Relaxed surfaces of LaKCo4Ge2As2 (P4/mmm)

Miller indices refer to the conventional cell with roughly a = 4.0 Å, c = 11.6 Å. A slab's termination, or an adsorbate's site, needn't be the most stable one. Unless it was free, the lattice is the bulk crystal's, which may come from another functional.

A (001) slab (4 As, 8 Co, 4 Ge, 2 K and 2 La atoms), relaxed in r2SCAN:
20
Lattice="5.6836 0 0 0 5.817 0 0 0 27.0841" pbc="T T F"
K -0.001 2.908 8.179
As 0 0 9.791
As 2.842 2.908 9.826
Co 1.423 1.437 10.96
Co 4.26 1.437 10.96
Co 1.423 4.38 10.96
Co 4.26 4.38 10.96
Ge 0 2.908 12.147
Ge 2.842 0 12.155
La 0 0 13.542
La 2.842 2.908 13.542
Ge 2.842 0 14.938
Ge 0 2.908 14.929
Co 1.418 1.471 16.124
Co 4.265 1.471 16.124
Co 1.418 4.346 16.124
Co 4.265 4.346 16.124
As 0 0 17.258
As 2.842 2.908 17.293
K 2.841 0 18.905

A (102) slab (16 As, 32 Co, 16 Ge, 8 K and 8 La atoms), relaxed in r2SCAN:
80
Lattice="8.1326 0 0 0.1887 14.0382 0 0 0 28.896" pbc="T T F"
La 8.006 0.24 8.047
Co 4.162 10.726 8.366
Co 8.24 10.813 8.385
Ge 2.143 11.902 8.58
Ge 6.181 11.89 8.583
As 4.188 8.507 8.97
As 8.235 8.628 8.976
As 8.089 3.029 9.454
K 2.061 5.843 9.474
K 6.143 5.835 9.479
Co 2.178 9.62 9.584
Co 6.21 9.629 9.601
Co 2.006 2.097 9.676
Co 6.043 2.09 9.687
As 4.039 3.069 9.995
Ge 2.229 13.917 10.266
Ge 6.182 13.921 10.312
Co 8.115 0.942 10.87
Co 4.018 0.963 10.991
La 4.152 11.681 11.125
La 8.211 11.709 11.13
Co 4.13 8.39 11.289
Co 8.188 8.4 11.294
Ge 2.094 9.356 11.964
Ge 6.153 9.368 11.969
As 4.07 6.296 12.303
As 8.139 6.292 12.288
Co 2.129 13.776 12.623
Co 6.154 13.765 12.662
K 1.972 3.496 12.791
K 6.059 3.487 12.79
Co 6.105 7.226 12.944
Co 2.029 7.22 12.958
As 8.03 0.657 13.231
As 3.954 0.67 13.288
Ge 2.081 11.635 13.594
Ge 6.141 11.625 13.608
Co 4.111 12.603 14.288
Co 8.181 12.611 14.268
La 4.064 9.321 14.447
La 8.134 9.334 14.444
Co 4.017 6.044 14.623
Co 8.087 6.052 14.603
Ge 1.985 7.02 15.297
Ge 6.058 7.03 15.283
As 8.056 3.947 15.603
As 3.98 3.96 15.661
Co 2.037 11.435 15.933
Co 6.094 11.429 15.947
K 1.906 1.12 16.101
K 5.951 1.13 16.101
Co 6.045 4.89 16.229
Co 1.937 4.879 16.268
As 4.06 12.363 16.603
As 8.129 12.36 16.588
Ge 1.972 9.299 16.927
Ge 6.045 9.288 16.921
Co 4.011 10.255 17.597
Co 8.068 10.266 17.602
La 3.988 6.945 17.761
La 8.047 6.974 17.766
Co 7.992 3.654 17.9
Co 3.894 3.675 18.021
Ge 1.837 4.738 18.626
Ge 6.017 4.734 18.579
As 7.971 1.547 18.896
Co 1.871 2.52 19.216
Co 5.967 2.527 19.204
Co 1.887 9.034 19.307
Co 5.989 9.026 19.29
As 3.92 1.588 19.437
K 2.005 12.812 19.417
K 6.056 12.82 19.412
As 3.963 10.027 19.915
As 8.011 10.148 19.921
Ge 1.923 6.753 20.31
Ge 6.018 6.765 20.308
Co 3.959 7.842 20.506
Co 8.036 7.929 20.525
La 4.004 4.376 20.844

A (112) slab (12 As, 24 Co, 12 Ge, 6 K and 6 La atoms), relaxed in r2SCAN:
60
Lattice="5.6836 0 0 0 12.8376 0 0 0 30.4206" pbc="T T F"
As 0 3.046 7.865
Ge 0 10.348 8.069
K 2.842 4.937 8.337
La 2.842 11.673 8.567
Co 1.334 1.617 8.96
Co 4.351 1.617 8.96
Co 1.335 8.681 9.012
Co 4.35 8.681 9.012
Ge 0 12.632 9.404
As 0.001 6.898 9.596
As 2.842 2.048 10.594
Ge 2.842 9.008 10.72
Co 1.402 0.289 11.257
Co 4.282 0.289 11.257
K 0 3.845 11.311
La 0 10.183 11.316
Co 1.424 7.249 11.416
Co 4.26 7.249 11.416
Ge 2.842 11.402 11.919
As 2.842 5.584 12.232
As 0 0.704 13.059
Ge 0.001 7.634 13.262
Co 1.431 11.843 13.756
Co 4.253 11.843 13.756
K 2.842 2.488 13.937
La 2.842 8.868 13.913
Co 1.42 5.925 14.047
Co 4.265 5.925 14.047
Ge 0 10.139 14.536
As 0.001 4.257 14.842
As 2.842 12.193 15.579
Ge 2.842 6.311 15.884
Co 1.423 10.525 16.373
Co 4.262 10.525 16.373
K 0 1.125 16.484
La 0 7.582 16.507
Co 1.412 4.607 16.664
Co 4.273 4.607 16.664
Ge 2.842 8.816 17.159
As 2.842 2.908 17.361
As 0.001 10.866 18.188
Ge 0.001 5.048 18.502
Co 1.419 9.201 19.005
Co 4.266 9.201 19.005
La 2.842 6.267 19.104
K 2.842 12.605 19.109
Co 1.441 3.323 19.164
Co 4.244 3.323 19.164
Ge 0 7.442 19.701
As 0 1.565 19.827
As 2.842 9.552 20.824
Ge 2.842 3.818 21.016
Co 1.508 7.769 21.409
Co 4.177 7.769 21.409
Co 1.509 1.996 21.461
Co 4.175 1.996 21.46
La 0 4.777 21.854
K 0 11.513 22.083
Ge 2.842 6.102 22.352
As 2.842 0.566 22.555

A (102) slab (16 As, 32 Co, 16 Ge, 8 K and 8 La atoms), relaxed in r2SCAN with the first 30 atoms held:
80
Lattice="8.1326 0 0 0.1887 14.0382 0 0 0 28.732" pbc="T T F"
As 3.972 3.945 12.295
As 8.038 3.945 12.295
Co 2.033 11.431 12.627
Co 6.099 11.431 12.627
K 1.892 1.133 12.791
K 5.958 1.133 12.791
Co 1.939 4.873 12.955
Co 6.005 4.873 12.955
As 4.066 12.36 13.287
As 8.133 12.36 13.287
Ge 1.986 9.287 13.597
Ge 6.052 9.287 13.597
Co 4.019 10.254 14.284
Co 8.085 10.254 14.284
La 3.972 6.975 14.448
La 8.038 6.975 14.448
Co 3.925 3.696 14.612
Co 7.991 3.696 14.612
Ge 1.892 4.663 15.299
Ge 5.958 4.663 15.299
As 3.878 1.59 15.609
As 7.944 1.59 15.609
Co 1.939 9.076 15.941
Co 6.005 9.076 15.941
K 1.986 12.817 16.105
K 6.052 12.817 16.105
Co 1.845 2.519 16.269
Co 5.911 2.519 16.269
As 3.972 10.005 16.601
As 8.038 10.005 16.601
La 4.106 12.071 8.036
La 8.172 12.071 8.036
Co 4.131 8.443 8.353
Co 8.198 8.443 8.353
Ge 2.088 9.58 8.501
Ge 6.155 9.58 8.501
As 4.114 6.261 8.999
As 8.18 6.261 8.999
K 1.991 3.506 9.497
K 6.057 3.506 9.497
Co 2.129 13.696 9.455
Co 6.195 13.696 9.455
As 3.977 0.658 9.648
As 8.043 0.658 9.648
Co 2.106 7.326 9.58
Co 6.173 7.326 9.58
Ge 2.081 11.57 10.31
Ge 6.147 11.57 10.31
Co 4.128 12.636 10.945
Co 8.194 12.636 10.945
La 4.057 9.331 11.113
La 8.124 9.331 11.113
Co 4.019 6.039 11.308
Co 8.086 6.039 11.308
Ge 1.986 7.017 11.958
Ge 6.052 7.017 11.958
Ge 1.882 6.939 16.913
Ge 5.949 6.939 16.913
Co 3.912 7.911 17.592
Co 7.979 7.911 17.592
La 3.898 4.618 17.806
La 7.964 4.618 17.806
Co 3.84 1.332 17.932
Co 7.906 1.332 17.932
Ge 1.825 2.458 18.636
Ge 5.892 2.458 18.636
Co 1.827 0.174 18.917
Co 5.893 0.174 18.917
As 4.048 13.211 18.969
As 8.114 13.211 18.969
Co 1.857 6.77 19.266
Co 5.923 6.77 19.266
K 1.929 10.494 19.45
K 5.995 10.494 19.45
As 3.894 7.793 19.905
As 7.96 7.793 19.905
Ge 1.878 4.531 20.284
Ge 5.945 4.531 20.284
Co 3.896 5.622 20.519
Co 7.963 5.622 20.519

A (101) slab (12 As, 24 Co, 12 Ge, 6 K and 6 La atoms), relaxed in r2SCAN:
60
Lattice="8.1326 0 0 -3.972 12.1447 0 0 0 26.2" pbc="T T F"
Ge -2.248 11.328 7.808
Ge 1.818 11.328 7.808
As -0.276 6.098 7.937
As 3.791 6.098 7.937
Co 3.767 0.025 8.505
Co 7.833 0.025 8.505
Co 1.756 6.661 8.672
Co 5.823 6.661 8.672
La -0.193 9.267 8.977
La 3.874 9.267 8.977
K 1.778 3.316 9.076
K 5.844 3.316 9.076
Co -2.232 11.859 10.145
Co 1.835 11.859 10.145
Co -0.216 6.277 10.352
Co 3.85 6.277 10.352
As 3.774 0.843 10.6
As 7.84 0.843 10.6
Ge -2.242 7.44 10.818
Ge 1.824 7.44 10.818
Ge -2.229 9.997 11.549
Ge 1.837 9.997 11.549
As -0.198 4.516 11.889
As 3.868 4.516 11.889
Co -0.2 11.141 12.018
Co 3.866 11.141 12.018
Co 1.835 5.612 12.316
Co 5.901 5.612 12.316
K 1.797 1.99 13.1
K 5.864 1.99 13.1
La -0.189 8.062 13.1
La 3.878 8.062 13.1
Co -2.212 10.513 13.884
Co 1.854 10.513 13.884
Co -0.177 4.984 14.182
Co 3.889 4.984 14.182
As -0.179 11.609 14.311
As 3.887 11.609 14.311
Ge 1.852 6.128 14.651
Ge 5.918 6.128 14.651
Ge -2.202 8.684 15.382
Ge 1.865 8.684 15.382
As -0.179 3.137 15.6
As 3.887 3.137 15.6
Co -0.161 9.848 15.848
Co 3.905 9.848 15.848
Co 1.854 4.266 16.055
Co 5.921 4.266 16.055
K 1.817 0.664 17.124
K 5.883 0.664 17.124
La -0.184 6.858 17.223
La 3.882 6.858 17.223
Co -2.134 9.464 17.528
Co 1.933 9.464 17.528
Co -0.172 3.955 17.695
Co 3.894 3.955 17.695
As -0.102 10.027 18.263
As 3.965 10.027 18.263
Ge 1.871 4.797 18.392
Ge 5.937 4.797 18.392

A (103) slab (16 As, 32 Co, 16 Ge, 8 K and 8 La atoms), relaxed in r2SCAN:
80
Lattice="8.1326 0 0 -3.7833 16.7243 0 0 0 25.7891" pbc="T T F"
Ge -1.82 16.04 8.148
Ge 2.247 16.04 8.148
Co 1.97 1.586 8.599
Co 6.036 1.586 8.599
As -0.065 2.576 8.641
As 4.002 2.576 8.641
Co 0.175 10.302 8.573
Co 4.241 10.302 8.573
La 0.159 13.81 8.638
La 4.226 13.81 8.638
K 2.058 5.329 8.796
K 6.124 5.329 8.796
As 0.13 8.061 8.861
As 4.197 8.061 8.861
Ge -1.869 11.361 8.918
Ge 2.198 11.361 8.918
Co -0.045 0.236 9.112
Co 4.021 0.236 9.112
Co -1.876 8.99 9.616
Co 2.19 8.99 9.616
Co -1.823 15.499 10.462
Co 2.243 15.499 10.462
Ge -1.91 13.19 10.956
Ge 2.156 13.19 10.956
Co 0.041 7.473 11.098
Co 4.107 7.473 11.098
As 0.202 16.242 11.295
As 4.269 16.242 11.295
La 0.08 10.766 11.433
La 4.147 10.766 11.433
K 1.979 2.432 11.682
K 6.046 2.432 11.682
As 0.001 5.244 11.699
As 4.068 5.244 11.699
Ge 2.075 8.33 11.908
Ge 6.142 8.33 11.908
Co 0.125 13.977 11.85
Co 4.192 13.977 11.85
Co 2.03 6.045 12.531
Co 6.096 6.045 12.531
Co -1.936 12.582 13.258
Co 2.131 12.582 13.258
Co -0.031 4.649 13.939
Co 4.035 4.649 13.939
Ge -1.981 10.296 13.881
Ge 2.085 10.296 13.881
As 0.093 13.382 14.09
As 4.159 13.382 14.09
K -1.885 16.195 14.107
K 2.181 16.195 14.107
La 0.014 7.86 14.356
La 4.08 7.86 14.356
As -0.108 2.384 14.494
As 3.958 2.384 14.494
Co 0.053 11.153 14.691
Co 4.12 11.153 14.691
Ge 2.005 5.437 14.833
Ge 6.071 5.437 14.833
Co 1.918 3.128 15.327
Co 5.984 3.128 15.327
Co -2.096 9.636 16.173
Co 1.97 9.636 16.173
Co -0.143 1.666 16.678
Co 3.923 1.666 16.678
Ge 1.963 7.265 16.871
Ge 6.029 7.265 16.871
As -0.036 10.566 16.928
As 4.03 10.566 16.928
K -1.963 13.297 16.994
K 2.103 13.297 16.994
As 0.159 16.05 17.148
As 4.225 16.05 17.148
Co 1.908 0.316 17.19
Co 5.974 0.316 17.19
La -0.065 4.816 17.151
La 4.001 4.816 17.151
Co -0.081 8.325 17.216
Co 3.986 8.325 17.216
Ge 1.914 2.587 17.641
Ge 5.98 2.587 17.641

A (100) slab (12 As, 24 Co, 12 Ge, 6 K and 6 La atoms), relaxed in r2SCAN with the first 20 atoms held:
60
Lattice="8.1326 0 0 0 11.4441 0 0 0 25.8031" pbc="T T F"
La 3.972 0 11.885
La 8.038 0 11.885
Co 1.939 2.578 11.885
Co 6.005 2.578 11.885
As 3.972 3.717 11.885
As 8.038 3.717 11.885
As 3.972 7.727 11.885
As 8.038 7.727 11.885
Co 1.939 8.866 11.885
Co 6.005 8.866 11.885
Ge 1.892 1.392 13.918
Ge 5.958 1.392 13.918
Co 3.925 2.578 13.918
Co 7.991 2.578 13.918
K 1.892 5.722 13.918
K 5.958 5.722 13.918
Co 3.925 8.866 13.918
Co 7.991 8.866 13.918
Ge 1.892 10.052 13.918
Ge 5.958 10.052 13.918
As 4.019 3.236 7.514
As 8.086 3.236 7.514
As 4.019 8.208 7.514
As 8.086 8.208 7.514
La 3.998 0 7.75
La 8.065 0 7.75
Co 1.986 2.455 7.991
Co 6.053 2.455 7.991
Co 1.986 8.989 7.991
Co 6.053 8.989 7.991
K 1.955 5.722 9.302
K 6.022 5.722 9.302
Co 3.977 2.516 9.84
Co 8.044 2.516 9.84
Co 3.977 8.929 9.84
Co 8.044 8.929 9.84
Ge 1.938 1.3 9.93
Ge 6.004 1.3 9.93
Ge 1.938 10.144 9.93
Ge 6.004 10.144 9.93
As 3.931 3.822 15.879
As 7.997 3.822 15.879
As 3.931 7.622 15.879
As 7.997 7.622 15.879
Co 1.892 2.618 15.952
Co 5.959 2.618 15.952
Co 1.892 8.826 15.952
Co 5.959 8.826 15.952
La 3.929 0 16.06
La 7.995 0 16.06
Co 3.943 2.398 17.627
Co 8.009 2.398 17.627
Co 3.943 9.047 17.627
Co 8.009 9.047 17.627
K 1.911 5.722 17.883
K 5.977 5.722 17.883
Ge 1.917 1.375 18.079
Ge 5.984 1.375 18.079
Ge 1.917 10.069 18.079
Ge 5.984 10.069 18.079

A (113) slab (20 As, 40 Co, 20 Ge, 10 K and 10 La atoms), relaxed in r2SCAN:
100
Lattice="5.6836 0 0 0 28.782 0 0 0 27.2045" pbc="T T F"
K 0.001 2.693 7.971
Ge 0.001 22.478 8.024
Ge 2.843 7.893 8.234
Co 1.333 20.662 8.669
Co 4.353 20.662 8.669
La 2.843 23.681 8.776
Co 1.518 6.082 8.898
Co 4.168 6.082 8.898
La 0.001 9.126 8.927
As 2.842 13.376 8.889
As 0.001 18.796 8.944
As 0.001 28.101 8.939
As 2.843 4.193 9.113
K 0.001 15.282 9.594
Ge 0.001 24.5 9.734
Co 1.325 26.403 9.665
Co 4.36 26.403 9.665
Co 1.499 11.806 9.759
Co 4.186 11.806 9.759
Ge 2.842 9.943 9.924
K 2.843 0.849 10.192
Ge 2.843 20.644 10.404
Ge 0.001 6.152 10.619
Co 1.431 18.776 10.779
Co 4.254 18.776 10.779
Co 1.416 4.277 10.99
Co 4.269 4.277 10.99
As 2.843 16.961 11.212
La 0.001 21.713 11.166
As 0.001 2.464 11.407
La 2.843 7.237 11.393
As 2.843 26.46 11.36
As 0.001 11.985 11.452
Co 1.396 24.618 11.663
Co 4.29 24.618 11.663
Co 1.445 10.143 11.844
Co 4.24 10.143 11.844
Ge 2.843 22.805 12.006
Ge 0.001 8.343 12.211
K 2.842 13.665 12.364
K 0.001 28.028 12.472
Ge 0.001 18.858 12.641
Ge 2.843 4.398 12.856
Co 1.436 17.034 13.084
Co 4.249 17.035 13.084
Co 1.401 2.587 13.281
Co 4.284 2.587 13.281
As 0.001 15.245 13.505
La 2.843 19.99 13.489
As 0.001 24.738 13.517
As 2.843 0.8 13.688
La 0.001 5.549 13.716
As 2.842 10.293 13.7
Co 1.442 22.951 13.923
Co 4.243 22.951 13.923
Co 1.407 8.504 14.12
Co 4.278 8.504 14.12
Ge 0.001 21.14 14.348
Ge 2.843 6.681 14.564
K 2.843 26.292 14.732
K 0.001 11.873 14.84
Ge 2.842 17.195 14.993
Ge 0.001 2.734 15.199
Co 1.398 15.396 15.361
Co 4.287 15.395 15.361
Co 1.448 0.92 15.542
Co 4.237 0.92 15.542
As 2.842 13.554 15.753
La 0.001 18.301 15.811
As 2.843 23.074 15.798
As 0.001 27.861 15.845
La 2.843 3.825 16.039
As 0.001 8.577 15.993
Co 1.427 21.261 16.215
Co 4.258 21.261 16.215
Co 1.413 6.762 16.426
Co 4.273 6.762 16.425
Ge 2.843 19.387 16.586
Ge 0.001 4.894 16.801
K 0.001 24.689 17.012
Ge 0.001 15.595 17.28
Co 1.344 13.733 17.446
Co 4.341 13.733 17.446
Ge 2.843 1.039 17.47
Co 1.518 27.918 17.539
Co 4.167 27.918 17.539
K 2.842 10.256 17.61
As 0.001 21.346 18.092
As 2.843 6.742 18.26
As 0.001 12.163 18.316
La 2.843 16.412 18.278
Co 1.326 19.456 18.306
Co 4.359 19.456 18.306
As 2.843 26.22 18.265
La 0.001 1.858 18.429
Co 1.511 4.876 18.535
Co 4.174 4.876 18.535
Ge 0.001 17.646 18.971
Ge 2.843 3.061 19.181
K 2.843 22.846 19.233

A (314) slab (20 As, 40 Co, 20 Ge, 10 K and 10 La atoms), relaxed in r2SCAN:
100
Lattice="12.769 0 0 2.6499 12.5611 0 0 0 27.668" pbc="T T F"
Ge 12.948 1.527 7.899
As 1.475 6.892 8.15
Co 10.924 0.448 8.285
La 10.422 3.284 8.44
Co 12.133 6.055 8.359
K 11.581 9.564 8.449
As 9.363 12.135 8.84
Ge 4.126 1.929 9.069
Ge 7.984 5.136 9.064
Co 2.015 1.032 9.219
As 5.426 7.556 9.324
Co 8.586 0.657 9.382
La 1.544 3.875 9.42
Co 3.331 6.727 9.447
Co 9.869 6.367 9.526
K 2.841 10.058 9.574
Co 12.354 1.148 10.239
Co 6.026 1.228 10.182
Ge 7.913 2.657 10.288
Co 7.345 6.937 10.435
As 13.088 12.272 10.369
Ge 11.781 5.486 10.514
Co 13.636 6.947 10.474
La 5.325 4.465 10.572
As 9.244 8.283 10.604
K 6.774 10.609 10.567
As 1.525 0.3 11.292
Co 3.458 1.659 11.32
Co 9.82 1.734 11.428
Ge 11.77 3.053 11.451
Ge 2.761 6.133 11.588
Co 4.737 7.496 11.588
Co 11.132 7.436 11.703
As 13.039 8.773 11.819
La 9.18 4.842 12.086
K 10.485 11.102 12.125
As 5.363 0.89 12.378
Co 0.919 2.195 12.529
Co 7.262 2.245 12.522
Ge 2.832 3.581 12.495
Ge 6.658 6.627 12.66
Co 8.612 7.953 12.821
Co 2.18 8.001 12.921
As 4.097 9.325 12.908
La 13.037 5.328 13.291
K 14.327 11.629 13.344
As 9.13 1.386 13.624
Co 4.711 2.739 13.64
Co 11.077 2.696 13.706
Ge 6.594 4.121 13.716
Ge 10.511 7.084 13.953
Co 6.028 8.509 13.962
Co 12.394 8.465 14.028
As 7.974 9.819 14.044
K 5.427 12.136 14.325
La 4.068 5.876 14.377
Co 2.156 3.203 14.748
As 13.007 1.879 14.761
Co 8.492 3.251 14.847
Ge 10.447 4.577 15.008
Co 3.417 9.009 15.14
Co 9.843 8.959 15.147
Ge 14.273 7.624 15.174
As 11.742 10.314 15.291
K 6.62 0.102 15.544
La 7.924 6.362 15.583
As 4.066 2.432 15.849
Co 5.973 3.768 15.966
Co 12.367 3.708 16.08
Ge 1.575 5.072 16.08
Ge 5.334 8.151 16.217
Co 7.285 9.47 16.24
Co 13.647 9.546 16.349
As 2.811 10.905 16.376
K 10.331 0.595 17.102
As 7.861 2.922 17.065
La 11.78 6.739 17.096
Co 3.468 4.257 17.194
Co 9.76 4.267 17.233
Ge 5.323 5.719 17.153
As 6.667 11.493 17.3
Ge 9.192 8.547 17.381
Co 4.751 10.056 17.429
Co 11.079 9.976 17.487
K 1.495 1.147 18.095
Co 7.235 4.838 18.142
Co 1.005 4.478 18.222
La 2.792 7.328 18.249
As 11.679 3.648 18.345
Co 8.519 10.547 18.287
Co 2.32 10.172 18.449
Ge 9.121 6.068 18.604
Ge 12.979 9.275 18.599
As 10.391 11.631 18.828
K 5.524 1.642 19.219
La 6.682 7.921 19.228
Co 4.97 5.153 19.309
Co 6.18 10.757 19.384
As 2.86 4.313 19.518
Ge 4.157 9.676 19.77

A (113) slab (20 As, 40 Co, 20 Ge, 10 K and 10 La atoms), relaxed in r2SCAN with the first 42 atoms held:
100
Lattice="5.6836 0 0 0 28.782 0 0 0 28.8929" pbc="T T F"
K 0 11.888 12.134
K 2.842 26.278 12.134
Ge 0 2.703 12.446
Ge 2.842 17.094 12.446
Co 1.421 0.879 12.883
Co 4.263 0.879 12.883
Co 1.421 15.27 12.883
Co 4.263 15.27 12.883
As 0 8.53 13.231
As 2.842 22.921 13.231
La 2.842 3.81 13.29
As 2.842 13.482 13.349
La 0 18.201 13.29
As 0 27.873 13.349
Co 1.421 6.742 13.697
Co 4.263 6.742 13.697
Co 1.421 21.133 13.697
Co 4.263 21.133 13.697
Ge 0 4.918 14.134
Ge 2.842 19.309 14.134
K 2.842 10.124 14.446
K 0 24.515 14.446
Ge 2.842 0.94 14.759
Ge 0 15.331 14.759
Co 1.421 13.506 15.196
Co 4.263 13.506 15.196
Co 1.421 27.897 15.196
Co 4.263 27.897 15.196
As 2.842 6.766 15.544
As 0 21.157 15.544
La 0 2.047 15.603
La 2.842 16.438 15.603
As 0 11.718 15.662
As 2.842 26.109 15.662
Co 1.421 4.979 16.009
Co 4.263 4.979 16.009
Co 1.421 19.37 16.009
Co 4.263 19.37 16.009
Ge 2.842 3.154 16.447
Ge 0 17.545 16.447
K 0 8.361 16.759
K 2.842 22.752 16.759
Ge 0 6.28 7.794
Co 1.337 4.475 8.448
Co 4.346 4.476 8.447
La 2.842 7.485 8.515
As 0.001 11.788 8.605
As 0 2.622 8.733
Co 1.335 10.167 9.392
Co 4.35 10.167 9.392
K 2.84 13.547 9.425
Ge 0 8.292 9.496
K 5.683 28.107 9.798
Ge 0 18.894 10.11
Ge 2.842 4.48 10.19
Co 1.43 2.623 10.564
Co 4.254 2.623 10.564
Co 1.317 17.078 10.744
Co 4.366 17.078 10.744
La 2.842 20.098 10.853
As 0 24.579 10.879
As 2.842 0.811 11.025
La 0 5.542 10.962
As 0 15.212 11.019
As 2.842 10.297 11.076
Co 1.408 8.443 11.403
Co 4.276 8.443 11.403
Co 1.292 22.864 11.599
Co 4.392 22.864 11.599
Ge 2.842 6.634 11.799
Ge 0 20.949 11.785
Ge 2.842 13.69 17.108
Ge 0 28.005 17.094
Co 1.55 11.775 17.294
Co 4.134 11.775 17.294
Co 1.434 26.196 17.49
Co 4.25 26.196 17.49
As 0.001 24.342 17.817
La 2.842 0.315 17.931
As 0 5.046 17.868
As 2.842 19.427 17.874
As 2.842 10.06 18.014
La 0 14.541 18.04
Co 1.525 17.561 18.149
Co 4.159 17.561 18.149
Co 1.412 3.234 18.329
Co 4.271 3.234 18.329
Ge 0 1.377 18.703
Ge 2.842 15.745 18.783
K 2.841 6.532 19.095
Ge 2.842 26.347 19.397
K 5.682 21.092 19.468
Co 1.508 24.472 19.501
Co 4.177 24.472 19.501
As 2.842 3.235 20.16
As 2.843 22.851 20.287
Co 1.504 1.381 20.446
Co 4.179 1.382 20.445
La 0 27.154 20.378
Ge 2.842 28.359 21.099

A (110) slab (8 As, 16 Co, 8 Ge, 4 K and 4 La atoms), relaxed in r2SCAN with the first 14 atoms held:
40
Lattice="5.6836 0 0 0 11.4441 0 0 0 27.2739" pbc="T T F"
Co 1.421 2.578 12.183
Co 4.263 2.578 12.183
Co 1.421 8.866 12.183
Co 4.263 8.866 12.183
La 0 0 13.637
Ge 2.842 1.392 13.637
As 0 3.717 13.637
K 2.842 5.722 13.637
As 0 7.727 13.637
Ge 2.842 10.052 13.637
Co 1.421 2.578 15.091
Co 4.263 2.578 15.091
Co 1.421 8.866 15.091
Co 4.263 8.866 15.091
La 0 0 7.761
Ge 2.842 1.329 7.787
Ge 2.842 10.115 7.787
Co 1.507 2.394 9.395
Co 4.177 2.395 9.395
Co 1.507 9.049 9.395
Co 4.176 9.05 9.395
K 0 5.722 10.446
La 2.842 0 10.732
As 2.842 3.729 10.729
As 2.842 7.715 10.729
Ge 0 1.339 10.77
Ge 0 10.105 10.77
Ge 0 1.319 16.487
As 2.842 3.836 16.48
As 2.842 7.608 16.48
Ge 0 10.125 16.487
K 0 5.722 16.561
La 2.842 0 17.003
Co 1.334 2.711 17.738
Co 4.35 2.711 17.738
Co 1.334 8.733 17.738
Co 4.35 8.733 17.738
As 0 3.561 19.316
As 0 7.883 19.316
K 2.842 5.722 19.636
